Relaxed structures: P-3m1 TiSe2(0001) on P63/mmc RhTe(10-11)

10 cells of TiSe2(0001) on 4 of RhTe(10-11), with [1-210] along [2-1-1-3]; the film is strained by +1.2% and −3.1% in the plane and +1.3% along its normal. The learned potential PET-MAD placed the film on the substrate, for up to three pairs of terminations. DFT then relaxed up to 6 Å on each side of the interface, with the rest of the substrate held and the rest of the film rigid, and the same atoms of each slab alone.

The interface (32 Rh, 40 Se, 32 Te and 20 Ti atoms), relaxed in r2SCAN+rVV10:
124
Lattice="2.0029 6.6669 0 -14.0202 6.6669 0 0 0 34.56" pbc="T T F"
Te -2.007 2.16 6.613
Te -12.021 8.827 6.613
Te -8.015 8.827 6.613
Te -4.01 8.827 6.613
Rh -8.011 3.913 7.132
Rh -4.006 3.913 7.132
Rh 0 3.913 7.132
Te -10.018 5.61 7.05
Te -6.012 5.61 7.05
Te -2.006 5.61 7.05
Rh -10.014 10.58 7.132
Te -12.021 12.277 7.05
Rh -0.007 1.336 8.325
Rh -10.021 8.003 8.325
Rh -6.015 8.003 8.325
Rh -2.009 8.003 8.325
Te -4.006 3.663 9.661
Te 0 3.663 9.661
Te -10.014 10.329 9.661
Te -6.009 10.329 9.661
Rh -10.016 5.458 9.768
Rh -6.01 5.458 9.768
Rh -2.004 5.458 9.768
Rh -12.018 12.125 9.768
Te -12.021 7.326 10.017
Te -8.016 7.326 10.017
Te -4.01 7.326 10.017
Te -0.004 7.326 10.017
Rh -6.009 3.057 11.318
Rh -2.003 3.057 11.318
Rh -12.017 9.724 11.318
Rh -8.011 9.724 11.318
Te -10.034 5.515 12.491
Te -6.049 5.501 12.479
Te -2.017 5.51 12.453
Te -12.017 12.188 12.458
Rh -12.031 7.339 12.75
Rh -8.064 7.318 12.804
Rh -4.048 7.309 12.798
Rh 0.012 7.321 12.752
Te -0.001 2.446 13.047
Te -10.005 9.123 13.025
Te -4.019 2.379 13.067
Te -6.027 9.057 13.069
Rh -4.019 4.795 14.126
Rh 0.028 4.867 14.149
Rh -8.04 4.798 14.186
Rh -10.01 11.561 14.196
Te -12.06 7.357 15.441
Te 0.021 7.28 15.473
Te -8.047 7.212 15.595
Te -4.006 7.158 15.573
Rh -10.006 9.132 15.592
Rh -0.046 2.487 15.705
Rh -5.997 8.961 15.676
Rh -4.025 2.35 15.754
Te -6.008 4.12 15.8
Te -1.994 4.263 15.812
Te -11.991 10.978 15.906
Te -8.025 10.907 15.961
Rh -10.168 6.729 17.045
Rh -0.028 0.03 17.131
Rh -5.972 6.318 17.132
Rh -1.847 6.495 17.206
Se -0.626 2.466 18.587
Se -2.174 8.628 18.573
Se 0.249 5.755 18.677
Se -3.285 5.216 18.769
Se -12.15 6.355 18.795
Se -5.659 7.987 18.926
Se -11.234 9.762 18.919
Se -6.687 4.668 18.969
Se -8.915 7.127 19.127
Se -7.906 10.483 19.164
Ti -0.258 0.514 20.213
Ti -2.578 3.163 20.17
Ti -1.692 6.551 20.216
Ti 0.754 3.777 20.293
Ti -3.946 9.223 20.306
Ti -5.098 5.939 20.469
Ti -9.921 11.122 20.548
Ti -10.873 7.848 20.553
Ti -8.517 5.181 20.729
Ti -7.442 8.562 20.664
Se -2.171 1.213 21.713
Se -1.187 4.57 21.737
Se -4.467 3.883 21.812
Se -3.481 7.264 21.857
Se -12.916 8.519 21.87
Se -11.908 11.916 21.86
Se -10.49 5.88 22.114
Se -6.914 6.544 22.123
Se -9.46 9.183 22.105
Se -5.855 9.842 22.062
Se -0.694 2.585 25.003
Se -6.502 4.585 25.003
Se -3.097 5.252 25.003
Se 0.307 5.919 25.003
Se -12.311 6.585 25.003
Se -8.906 7.252 25.003
Se -5.501 7.919 25.003
Se -2.096 8.585 25.003
Se -11.309 9.919 25.003
Se -7.904 10.586 25.003
Ti -0.217 0.586 26.536
Ti -2.621 3.253 26.536
Ti 0.784 3.919 26.536
Ti -8.429 5.253 26.536
Ti -5.024 5.92 26.536
Ti -1.619 6.586 26.536
Ti -10.832 7.92 26.536
Ti -7.428 8.586 26.536
Ti -4.023 9.253 26.536
Ti -9.831 11.253 26.536
Se -2.134 1.279 28.068
Se -4.538 3.946 28.068
Se -1.133 4.613 28.068
Se -10.346 5.946 28.068
Se -6.941 6.613 28.068
Se -3.536 7.279 28.068
Se -12.75 8.613 28.068
Se -9.345 9.28 28.068
Se -5.94 9.946 28.068
Se -11.748 11.946 28.068

The slab of P63/mmc RhTe(10-11) alone (32 Rh and 32 Te atoms), relaxed in r2SCAN+rVV10:
64
Lattice="2.0029 6.6669 0 -14.0202 6.6669 0 0 0 23.04" pbc="T T F"
Te -2.007 2.16 6.529
Te -12.021 8.827 6.529
Te -8.015 8.827 6.529
Te -4.01 8.827 6.529
Rh -8.011 3.913 7.049
Rh -4.006 3.913 7.049
Rh 0 3.913 7.049
Te -10.018 5.61 6.967
Te -6.012 5.61 6.967
Te -2.006 5.61 6.967
Rh -10.014 10.58 7.049
Te -12.021 12.277 6.967
Rh -0.007 1.336 8.241
Rh -10.021 8.003 8.241
Rh -6.015 8.003 8.241
Rh -2.009 8.003 8.241
Te -4.006 3.663 9.578
Te 0 3.663 9.578
Te -10.014 10.329 9.578
Te -6.009 10.329 9.578
Rh -10.016 5.458 9.684
Rh -6.01 5.458 9.684
Rh -2.004 5.458 9.684
Rh -12.018 12.125 9.684
Te -12.021 7.326 9.934
Te -8.016 7.326 9.934
Te -4.01 7.326 9.934
Te -0.004 7.326 9.934
Rh -6.009 3.057 11.234
Rh -2.003 3.057 11.234
Rh -12.017 9.724 11.234
Rh -8.011 9.724 11.234
Te -10.007 5.514 12.363
Te -6.006 5.519 12.36
Te -2.006 5.511 12.362
Te -12.015 12.171 12.372
Rh -12.001 7.289 12.567
Rh -7.998 7.296 12.572
Rh -3.99 7.298 12.576
Rh 0.02 7.296 12.578
Te -4.005 2.396 13.062
Te 0.001 2.391 13.061
Te -10.019 9.058 13.069
Te -6.01 9.063 13.064
Rh -7.981 4.902 13.907
Rh -3.994 4.902 13.911
Rh 0 4.9 13.918
Rh -9.973 11.566 13.914
Rh 0.018 0.162 14.776
Rh -9.992 6.843 14.779
Rh -1.997 6.846 14.777
Rh -5.998 6.851 14.783
Rh -4.061 2.778 15.641
Rh -0.057 2.767 15.639
Rh -10.109 9.448 15.645
Rh -6.086 9.453 15.639
Te -6.058 4.463 15.937
Te -2.045 4.458 15.94
Te -8.078 11.126 15.948
Te -12.083 11.13 15.971
Te -2.002 0.98 16.299
Te -12.014 7.647 16.31
Te -8.009 7.66 16.315
Te -4.008 7.661 16.309

The strained slab of P-3m1 TiSe2(0001) alone (40 Se and 20 Ti atoms), relaxed in r2SCAN+rVV10:
60
Lattice="2.0029 6.6669 0 -14.0202 6.6669 0 0 0 22.4" pbc="T T F"
Se -0.734 2.529 6.538
Se -6.543 4.529 6.538
Se -3.137 5.196 6.537
Se 0.268 5.862 6.538
Se -12.35 6.528 6.538
Se -8.946 7.195 6.538
Se -5.542 7.863 6.537
Se -2.136 8.529 6.537
Se -11.349 9.862 6.538
Se -7.945 10.529 6.539
Ti -0.255 0.546 8.073
Ti -2.66 3.21 8.075
Ti 0.745 3.879 8.073
Ti -8.471 5.213 8.075
Ti -5.065 5.879 8.072
Ti -1.66 6.543 8.074
Ti -10.87 7.881 8.074
Ti -7.464 8.546 8.074
Ti -4.06 9.213 8.073
Ti -9.871 11.214 8.077
Se -2.184 1.224 9.605
Se -4.588 3.89 9.604
Se -1.182 4.557 9.605
Se -10.395 5.891 9.606
Se -6.99 6.557 9.604
Se -3.586 7.223 9.604
Se -12.8 8.558 9.605
Se -9.395 9.224 9.606
Se -5.99 9.89 9.605
Se -11.798 11.891 9.605
Se -0.691 2.577 12.673
Se -6.5 4.577 12.673
Se -3.095 5.244 12.673
Se 0.31 5.911 12.673
Se -12.308 6.577 12.673
Se -8.903 7.244 12.673
Se -5.498 7.911 12.673
Se -2.094 8.577 12.673
Se -11.307 9.911 12.673
Se -7.902 10.578 12.673
Ti -0.215 0.578 14.207
Ti -2.618 3.245 14.207
Ti 0.787 3.911 14.207
Ti -8.427 5.245 14.207
Ti -5.022 5.911 14.207
Ti -1.617 6.578 14.207
Ti -10.83 7.911 14.207
Ti -7.425 8.578 14.207
Ti -4.02 9.245 14.207
Ti -9.829 11.245 14.207
Se -2.132 1.271 15.738
Se -4.535 3.938 15.738
Se -1.13 4.605 15.738
Se -10.344 5.938 15.738
Se -6.939 6.605 15.738
Se -3.534 7.271 15.738
Se -12.747 8.605 15.738
Se -9.342 9.271 15.738
Se -5.937 9.938 15.738
Se -11.746 11.938 15.738

The interface (32 Rh, 40 Se, 32 Te and 20 Ti atoms), relaxed in r2SCAN+rVV10:
124
Lattice="2.0029 6.6669 0 -14.0202 6.6669 0 0 0 35.84" pbc="T T F"
Rh -12.017 6.242 6.92
Rh -8.011 6.242 6.92
Rh -4.005 6.242 6.92
Rh 0 6.242 6.92
Te -1.998 2.006 7.578
Te -12.012 8.673 7.578
Te -8.006 8.673 7.578
Te -4 8.673 7.578
Rh -3.999 3.684 8.077
Rh 0.007 3.684 8.077
Rh -10.007 10.351 8.077
Rh -6.001 10.351 8.077
Te -10.014 5.462 8.207
Te -6.008 5.462 8.207
Te -2.002 5.462 8.207
Te -12.016 12.129 8.207
Rh -0.006 1.278 9.422
Rh -10.02 7.945 9.422
Rh -6.014 7.945 9.422
Rh -2.009 7.945 9.422
Te -4.005 3.644 10.706
Te 0.001 3.644 10.706
Te -10.014 10.311 10.706
Te -6.008 10.311 10.706
Rh -10.015 5.484 10.889
Rh -6.009 5.484 10.889
Rh -2.003 5.484 10.889
Rh -12.017 12.151 10.889
Te -12.02 7.302 11.139
Te -8.014 7.302 11.139
Te -4.008 7.302 11.139
Te -0.003 7.302 11.139
Rh -6.029 3.062 12.397
Rh -2.023 3.067 12.372
Rh -11.997 9.724 12.372
Rh -7.993 9.723 12.396
Te -10.024 5.475 13.621
Te -6.021 5.48 13.613
Te -2.012 5.501 13.623
Te -12.022 12.159 13.635
Rh -8.02 7.333 13.887
Rh -3.981 7.349 13.884
Rh -12.048 7.357 13.891
Rh 0.02 7.373 13.887
Te 0.002 2.479 14.013
Te -4.002 2.445 14.078
Te -10.014 9.08 14.091
Te -6.009 9.049 14.17
Rh -7.998 4.808 15.293
Rh -4.001 4.852 15.29
Rh -0.014 4.87 15.294
Rh -10.011 11.491 15.293
Rh -0.007 2.302 16.51
Rh -4.019 2.316 16.614
Te -12.05 7.224 16.61
Te -8.02 7.199 16.578
Te -3.991 7.249 16.576
Te -0.008 7.271 16.604
Rh -10.013 8.904 16.634
Rh -6.017 8.912 16.785
Te -6.008 4.128 16.976
Te -2.001 4.124 16.975
Te -12.016 10.733 16.956
Te -8.005 10.745 16.953
Se -6.182 8.822 19.649
Se -4.687 2.728 19.809
Se -7.243 5.502 19.768
Se -3.724 6.068 19.826
Se -9.681 8.208 19.828
Se -8.696 11.559 19.94
Se -0.32 6.74 20.011
Se -13.026 7.465 20.04
Se -1.309 3.399 20.052
Se -12.024 10.82 20.126
Ti -5.715 6.797 21.249
Ti -6.703 3.469 21.257
Ti -8.132 9.518 21.327
Ti -3.311 4.108 21.432
Ti -9.131 6.184 21.375
Ti -2.303 7.431 21.423
Ti -0.909 1.443 21.621
Ti 0.07 4.788 21.61
Ti -11.528 8.82 21.552
Ti -10.538 12.173 21.603
Se -8.596 4.167 22.82
Se -5.289 4.845 22.828
Se -7.595 7.532 22.823
Se -4.293 8.183 22.816
Se -2.914 2.151 23.011
Se -1.914 5.494 23.023
Se -10.968 6.839 23.041
Se -9.952 10.137 23.009
Se 0.579 2.803 23.12
Se 1.568 6.151 23.145
Se -4.744 2.862 26.025
Se -1.34 3.528 26.025
Se -7.148 5.528 26.025
Se -3.743 6.195 26.025
Se -0.338 6.862 26.025
Se -12.956 7.529 26.025
Se -9.552 8.195 26.025
Se -6.147 8.862 26.025
Se -11.955 10.862 26.025
Se -8.55 11.529 26.025
Ti -0.863 1.529 27.558
Ti -6.671 3.529 27.558
Ti -3.266 4.196 27.558
Ti 0.138 4.862 27.558
Ti -9.075 6.196 27.558
Ti -5.67 6.863 27.558
Ti -2.265 7.529 27.558
Ti -11.478 8.863 27.558
Ti -8.073 9.529 27.558
Ti -10.477 12.196 27.558
Se -2.78 2.222 29.09
Se 0.625 2.889 29.09
Se -8.588 4.222 29.09
Se -5.183 4.889 29.09
Se -1.778 5.556 29.09
Se 1.626 6.223 29.09
Se -10.992 6.889 29.09
Se -7.587 7.556 29.09
Se -4.182 8.223 29.09
Se -9.99 10.223 29.09

The slab of P63/mmc RhTe(10-11) alone (32 Rh and 32 Te atoms), relaxed in r2SCAN+rVV10:
64
Lattice="2.0029 6.6669 0 -14.0202 6.6669 0 0 0 24" pbc="T T F"
Rh -12.017 6.242 6.912
Rh -8.011 6.242 6.912
Rh -4.005 6.242 6.912
Rh 0 6.242 6.912
Te -1.998 2.006 7.571
Te -12.012 8.673 7.571
Te -8.006 8.673 7.571
Te -4 8.673 7.571
Rh -3.999 3.684 8.07
Rh 0.007 3.684 8.07
Rh -10.007 10.351 8.07
Rh -6.001 10.351 8.07
Te -10.014 5.462 8.199
Te -6.008 5.462 8.199
Te -2.002 5.462 8.199
Te -12.016 12.129 8.199
Rh -0.006 1.278 9.415
Rh -10.02 7.945 9.415
Rh -6.014 7.945 9.415
Rh -2.009 7.945 9.415
Te -4.005 3.644 10.699
Te 0.001 3.644 10.699
Te -10.014 10.311 10.699
Te -6.008 10.311 10.699
Rh -10.015 5.484 10.882
Rh -6.009 5.484 10.882
Rh -2.003 5.484 10.882
Rh -12.017 12.151 10.882
Te -12.02 7.302 11.132
Te -8.014 7.302 11.132
Te -4.008 7.302 11.132
Te -0.003 7.302 11.132
Rh -6.013 3.037 12.335
Rh -2.007 3.037 12.335
Rh -12.022 9.704 12.335
Rh -8.016 9.704 12.335
Te -10.031 5.484 13.665
Te -6.026 5.484 13.664
Te -2.02 5.484 13.664
Te -12.034 12.151 13.664
Te -4.013 2.458 14
Te -0.008 2.458 14
Rh -12.026 7.352 13.964
Rh -8.021 7.352 13.964
Rh -4.015 7.352 13.963
Rh -0.009 7.352 13.963
Te -10.022 9.125 14
Te -6.016 9.125 14
Rh -8.016 4.781 15.351
Rh -4.011 4.781 15.351
Rh -0.005 4.781 15.351
Rh -10.019 11.448 15.351
Rh -4.012 2.191 16.486
Rh -0.006 2.191 16.486
Rh -10.021 8.858 16.486
Rh -6.016 8.858 16.486
Te -12.027 7.149 16.696
Te -8.022 7.149 16.696
Te -4.016 7.149 16.695
Te -0.01 7.149 16.695
Te -6.005 3.934 17.049
Te -1.999 3.934 17.049
Te -12.014 10.601 17.049
Te -8.008 10.601 17.049
